Relaxed crystal structures

Hg2MnTe3 (P3m1), relaxed in r2SCAN+rVV10:
{"group": "P3m1", "cell": {"a": 4.565, "c": 11.101}, "sites": [["Hg", "1a", 0, 0, 0], ["Hg", "1b", "1/3", "2/3", 0.3418], ["Mn", "1c", "2/3", "1/3", 0.6654], ["Te", "1a", 0, 0, 0.2533], ["Te", "1b", "1/3", "2/3", 0.5973], ["Te", "1c", "2/3", "1/3", 0.9102]]}
